Relaxed structures: F-43m AlSb(110) on Fdd2 Ag2O3(010)

3 cells of AlSb(110) on 4 of Ag2O3(010), with [1-1-2] along [001]; the film is strained by −1.9% and −4.1% in the plane and +2.2% along its normal. The learned potential PET-MAD placed the film on the substrate, for up to three pairs of terminations. DFT then relaxed up to 6 Å on each side of the interface, with the rest of the substrate held and the rest of the film rigid, and the same atoms of each slab alone.

The interface (56 Ag, 33 Al, 84 O and 33 Sb atoms), relaxed in r2SCAN+rVV10:
206
Lattice="-7.2418 0 0 0 -10.4777 0 0 0 60.48" pbc="T T F"
O -4.629 -7.849 7.332
O -1.008 -7.849 7.332
O -6.439 -2.61 7.332
O -2.819 -2.61 7.332
Ag -6.013 -6.54 7.803
Ag -2.392 -6.54 7.803
Ag -4.203 -1.301 7.803
Ag -0.582 -1.301 7.803
O -5.64 -10.454 8.078
O -2.019 -10.454 8.078
O -3.829 -5.215 8.078
O -0.208 -5.215 8.078
Ag -4.445 -9.043 8.894
Ag -0.824 -9.043 8.894
Ag -6.256 -3.804 8.894
Ag -2.635 -3.804 8.894
O -6.669 -7.695 9.479
O -3.048 -7.695 9.479
O -4.859 -2.456 9.479
O -1.238 -2.456 9.479
O -4.042 -10.302 10.488
O -0.421 -10.302 10.488
O -5.853 -5.063 10.488
O -2.232 -5.063 10.488
Ag -3.621 -6.485 10.974
Ag 0 -6.485 10.974
Ag -5.431 -1.246 10.974
Ag -1.811 -1.246 10.974
O -4.884 -7.86 11.599
O -1.263 -7.86 11.599
O -6.694 -2.621 11.599
O -3.073 -2.621 11.599
Ag -3.643 -9.258 12.184
Ag -0.022 -9.258 12.184
Ag -5.453 -4.02 12.184
Ag -1.832 -4.02 12.184
O -4.035 -5.419 12.642
O -0.414 -5.419 12.642
O -5.845 -0.18 12.642
O -2.224 -0.18 12.642
O -6.75 -8.039 13.741
O -3.129 -8.039 13.741
O -4.94 -2.8 13.741
O -1.319 -2.8 13.741
Ag -4.522 -6.622 14.202
Ag -0.901 -6.622 14.202
Ag -6.332 -1.383 14.202
Ag -2.712 -1.383 14.202
O -5.774 -5.239 14.804
O -2.153 -5.239 14.804
O -3.964 0 14.804
O -0.343 0 14.804
Ag -6.332 -9.094 15.406
Ag -2.712 -9.094 15.406
Ag -4.522 -3.855 15.406
Ag -0.901 -3.855 15.406
O -4.94 -7.678 15.867
O -1.319 -7.678 15.867
O -6.75 -2.439 15.867
O -3.129 -2.439 15.867
O -5.845 -10.297 16.966
O -2.224 -10.297 16.966
O -4.035 -5.058 16.966
O -0.414 -5.058 16.966
Ag -5.427 -6.475 17.427
Ag -1.806 -6.475 17.427
Ag -7.238 -1.236 17.427
Ag -3.617 -1.236 17.427
O -6.679 -7.858 18.029
O -3.058 -7.858 18.029
O -4.869 -2.619 18.029
O -1.248 -2.619 18.029
Ag -5.427 -9.242 18.631
Ag -1.806 -9.242 18.631
Ag -7.238 -4.003 18.631
Ag -3.617 -4.003 18.631
O -5.845 -5.419 19.092
O -2.224 -5.419 19.092
O -4.035 -0.18 19.092
O -0.414 -0.18 19.092
O -4.94 -8.039 20.191
O -1.319 -8.039 20.191
O -6.75 -2.8 20.191
O -3.129 -2.8 20.191
Ag -6.332 -6.622 20.652
Ag -2.712 -6.622 20.652
Ag -4.522 -1.383 20.652
Ag -0.901 -1.383 20.652
O -3.964 -5.239 21.254
O -0.343 -5.239 21.254
O -5.774 0 21.254
O -2.153 0 21.254
Ag -4.522 -9.094 21.856
Ag -0.901 -9.094 21.856
Ag -6.332 -3.855 21.856
Ag -2.712 -3.855 21.856
O -6.75 -7.678 22.317
O -3.129 -7.678 22.317
O -4.94 -2.439 22.317
O -1.319 -2.439 22.317
O -4.035 -10.297 23.416
O -0.414 -10.297 23.416
O -5.845 -5.058 23.416
O -2.224 -5.058 23.416
Ag -7.228 -6.481 23.893
Ag -3.664 -6.459 23.88
Ag -5.415 -1.265 23.895
Ag -1.819 -1.234 23.866
O -4.904 -7.864 24.537
O -6.694 -2.645 24.543
O -3.082 -2.632 24.532
O -1.225 -7.904 24.689
Ag -3.597 -9.255 25.061
Ag -5.476 -4.09 25.109
Ag -1.819 -4.033 25.111
Ag -7.163 -9.378 25.226
O -4.13 -5.494 25.616
O -2.338 -0.249 25.553
O -0.48 -5.503 25.679
O -5.827 -0.346 25.668
Ag -1.758 -6.97 26.401
Ag -3.725 -1.84 26.608
Ag -0.082 -1.657 26.647
O -3.121 -8.38 26.843
Ag -5.357 -6.897 26.817
O -1.619 -3.092 26.884
O -5.33 -3.368 26.977
O -6.641 -8.658 27.182
Ag -1.875 -10.24 27.724
Ag -4.771 -10.062 27.694
Ag -7.134 -4.486 27.778
Ag -3.627 -4.434 27.803
O -1.918 -5.776 28.062
Al -6.942 -8.996 28.903
O -3.513 -0.945 28.877
O -0.006 -0.261 29.186
O -1.101 -8.135 29.439
O -5.415 -8.687 29.707
O -6.666 -3.134 29.763
Sb -1.716 -6.386 29.908
O -5.595 -5.846 29.999
Al -3.201 -1.95 30.183
O -3.803 -3.551 30.349
Al -5.414 -4.163 30.425
Sb -0.456 -1.627 30.507
Sb -4.475 -7.317 30.633
Sb -3.891 -0.714 32.662
Sb -1.27 -7.975 32.802
Sb -6.254 -4.181 32.997
Al -6.385 -1.523 32.957
Al -3.852 -8.552 33.065
Al -1.226 -5.455 33.429
Al -2.848 -1.518 35.035
Al -0.378 -8.597 35.197
Sb -5.144 -7.74 35.211
Al -5.157 -5.113 35.211
Sb -2.72 -4.182 35.177
Sb -0.337 -0.736 35.181
Al -3.978 -8.587 37.403
Sb -1.51 -7.724 37.403
Al -1.564 -5.094 37.403
Sb -6.338 -4.231 37.403
Al -6.392 -1.602 37.403
Sb -3.924 -0.739 37.403
Al -0.358 -8.587 39.632
Sb -5.131 -7.724 39.631
Al -5.185 -5.094 39.632
Sb -2.717 -4.231 39.631
Al -2.771 -1.602 39.632
Sb -0.303 -0.739 39.631
Al -3.978 -8.587 41.861
Sb -1.51 -7.724 41.86
Al -1.564 -5.094 41.861
Sb -6.338 -4.231 41.86
Al -6.392 -1.602 41.861
Sb -3.924 -0.739 41.86
Al -0.358 -8.587 44.089
Sb -5.131 -7.724 44.089
Al -5.185 -5.094 44.089
Sb -2.717 -4.231 44.089
Al -2.771 -1.602 44.089
Sb -0.303 -0.739 44.089
Al -3.978 -8.587 46.318
Sb -1.51 -7.724 46.318
Al -1.564 -5.094 46.318
Sb -6.338 -4.231 46.318
Al -6.392 -1.602 46.318
Sb -3.924 -0.739 46.318
Al -0.341 -8.605 48.509
Al -5.169 -5.113 48.509
Al -2.755 -1.62 48.509
Sb -5.111 -7.745 48.573
Sb -2.697 -4.253 48.573
Sb -0.283 -0.76 48.573
Sb -1.526 -7.728 50.706
Sb -6.354 -4.235 50.706
Sb -3.94 -0.743 50.706
Al -4.011 -8.579 50.883
Al -1.597 -5.086 50.883
Al -6.425 -1.594 50.883
Al -7.167 -8.879 52.428
Al -4.753 -5.386 52.428
Al -2.339 -1.894 52.428
Sb -4.935 -7.85 53.285
Sb -2.521 -4.357 53.285
Sb -0.107 -0.865 53.285

The strained slab of F-43m AlSb(110) alone (33 Al and 33 Sb atoms), relaxed in r2SCAN+rVV10:
66
Lattice="-7.2418 0 0 0 -10.4777 0 0 0 36" pbc="T T F"
Sb -4.831 -8.086 6.575
Sb -2.417 -4.593 6.576
Sb -0.004 -1.101 6.576
Al -7.072 -9.111 7.42
Al -4.658 -5.618 7.42
Al -2.244 -2.125 7.419
Al -3.904 -8.803 8.979
Al -1.49 -5.311 8.979
Al -6.318 -1.818 8.979
Sb -1.418 -7.953 9.151
Sb -6.246 -4.46 9.151
Sb -3.832 -0.968 9.15
Al -0.238 -8.832 11.35
Sb -5.007 -7.971 11.288
Sb -2.593 -4.479 11.288
Al -2.652 -1.847 11.35
Sb -0.179 -0.986 11.288
Al -5.065 -5.339 11.35
Al -3.878 -8.816 13.542
Sb -1.409 -7.953 13.542
Al -1.464 -5.324 13.542
Sb -6.237 -4.461 13.542
Al -6.292 -1.831 13.542
Sb -3.823 -0.968 13.542
Al -0.257 -8.816 15.771
Sb -5.03 -7.953 15.771
Al -5.085 -5.324 15.771
Sb -2.616 -4.461 15.771
Al -2.671 -1.831 15.771
Sb -0.202 -0.968 15.771
Al -3.878 -8.816 18
Sb -1.409 -7.953 18
Al -1.464 -5.324 18
Sb -6.237 -4.461 18
Al -6.292 -1.831 18
Sb -3.823 -0.968 18
Al -0.257 -8.816 20.229
Sb -5.03 -7.953 20.229
Al -5.085 -5.324 20.229
Sb -2.616 -4.461 20.229
Al -2.671 -1.831 20.229
Sb -0.202 -0.968 20.229
Al -3.878 -8.816 22.458
Sb -1.409 -7.953 22.457
Al -1.464 -5.324 22.458
Sb -6.237 -4.461 22.457
Al -6.292 -1.831 22.458
Sb -3.823 -0.968 22.457
Al -0.24 -8.835 24.648
Al -5.068 -5.342 24.648
Al -2.654 -1.85 24.648
Sb -5.011 -7.975 24.713
Sb -2.597 -4.482 24.713
Sb -0.183 -0.99 24.713
Sb -1.425 -7.957 26.846
Sb -6.253 -4.465 26.846
Sb -3.839 -0.972 26.846
Al -3.91 -8.808 27.023
Al -1.496 -5.316 27.023
Al -6.324 -1.823 27.023
Al -7.066 -9.108 28.567
Al -4.653 -5.616 28.567
Al -2.239 -2.123 28.567
Sb -4.834 -8.079 29.425
Sb -2.42 -4.587 29.425
Sb -0.006 -1.094 29.425
